Relaxed structures: AlAs0.375P0.625/Al0.375Ga0.625As0.8125P0.1875 on AlAs0.375P0.625(001)

Each layer is strained to the substrate's lattice, and an alloy is one quasirandom cell.

Bulk Al0.375Ga0.625As0.8125P0.1875, strained in its (001) plane (6 Al, 13 As, 10 Ga and 3 P atoms), relaxed in r2SCAN+rVV10:
32
Lattice="7.8333 0 0 0 7.8333 0 0 0 11.3775" pbc="T T T"
Ga 7.827 3.922 0.707
Ga 3.924 3.957 0.662
Al 0 7.829 0.719
Ga 3.917 7.795 0.673
As 1.974 3.936 2.129
As 5.86 3.937 2.129
As 1.973 7.814 2.132
As 5.861 7.814 2.132
Ga 1.97 1.954 3.548
Ga 5.863 1.961 3.539
Al 2.006 5.881 3.604
Al 5.829 5.875 3.596
As 3.923 1.945 4.992
As 7.826 1.948 4.986
P 3.924 5.881 4.997
As 7.828 5.887 4.985
Al 7.832 3.926 6.404
Ga 3.919 3.951 6.37
Al 3.961 7.787 6.41
Al 7.787 7.825 6.452
As 1.97 3.933 7.822
As 5.863 3.931 7.823
As 1.972 7.82 7.82
P 5.86 7.818 7.83
Ga 5.864 1.92 9.2
Ga 1.969 1.959 9.234
Ga 5.83 5.912 9.248
Ga 2.003 5.877 9.282
As 3.925 1.953 10.655
As 7.826 1.951 10.651
P 3.923 5.883 10.657
As 7.826 5.883 10.654

A superlattice of the two layers (33 Al, 31 As, 15 Ga and 17 P atoms), relaxed in r2SCAN:
96
Lattice="7.8333 0 0 0 7.8333 0 0 0 33.6682" pbc="T T T"
Al 7.789 0.002 0.677
Al 7.788 3.915 0.68
Al 3.963 3.968 0.671
Al 3.962 7.782 0.666
As 1.959 3.931 2.062
P 5.875 3.93 2.07
As 1.959 7.82 2.06
P 5.875 7.82 2.066
Al 5.868 1.958 3.399
Al 5.913 5.876 3.443
Al 1.966 1.958 3.47
Al 1.917 5.876 3.513
As 3.934 1.958 4.88
As 7.816 1.958 4.864
As 3.932 5.876 4.874
P 7.815 5.876 4.863
Al 3.921 3.921 6.311
Al 7.827 3.963 6.257
Al 3.921 7.83 6.311
Al 7.827 7.787 6.257
P 1.941 3.932 7.627
P 5.891 3.932 7.626
P 1.94 7.819 7.627
P 5.891 7.819 7.626
Al 5.921 1.959 8.938
Al 1.91 1.959 8.955
Al 1.954 5.876 8.999
Al 5.879 5.876 8.982
As 3.927 1.958 10.336
P 7.82 1.958 10.334
P 3.929 5.876 10.332
P 7.821 5.876 10.334
Al 7.791 3.919 11.674
Al 3.96 3.966 11.722
Al 3.96 7.785 11.725
Al 7.791 7.832 11.676
As 1.943 3.933 13.087
P 5.893 3.932 13.088
As 1.941 7.818 13.09
P 5.894 7.818 13.092
Al 5.883 1.962 14.418
Al 1.952 1.961 14.494
Al 1.898 5.873 14.542
Al 5.932 5.872 14.466
As 3.936 1.96 15.879
As 7.814 1.957 15.901
As 3.933 5.874 15.874
P 7.812 5.873 15.906
Ga 3.925 3.919 17.313
Ga 7.825 3.957 17.303
Ga 3.93 7.831 17.31
Al 7.824 7.788 17.294
As 1.96 3.934 18.746
As 5.874 3.937 18.749
As 1.957 7.812 18.725
As 5.88 7.814 18.746
Ga 1.951 1.947 20.149
Ga 5.883 1.96 20.147
Al 2.005 5.885 20.205
Al 5.83 5.876 20.204
As 3.922 1.944 21.575
As 7.829 1.946 21.605
P 3.922 5.883 21.593
As 7.83 5.889 21.586
Al 0 3.929 23.002
Ga 3.918 3.949 22.956
Al 3.961 7.791 22.999
Al 7.788 7.821 23.052
As 1.973 3.933 24.41
As 5.861 3.93 24.411
As 1.974 7.82 24.407
P 5.857 7.817 24.417
Ga 5.863 1.918 25.783
Ga 1.97 1.959 25.815
Ga 5.83 5.913 25.833
Ga 2.006 5.878 25.864
As 3.923 1.95 27.233
As 7.827 1.949 27.229
P 3.924 5.884 27.235
As 7.829 5.886 27.234
Ga 3.924 3.958 28.605
Ga 3.913 7.792 28.627
Ga 7.827 3.922 28.655
Al 0.005 7.831 28.676
As 1.978 3.936 30.072
As 5.857 3.937 30.07
As 1.974 7.814 30.095
As 5.86 7.814 30.074
Ga 1.981 1.964 31.499
Ga 5.852 1.961 31.473
Al 5.83 5.875 31.529
Al 2.007 5.87 31.553
As 7.818 1.961 32.905
P 3.933 5.872 32.936
As 7.821 5.873 32.921
As 3.932 1.961 32.952
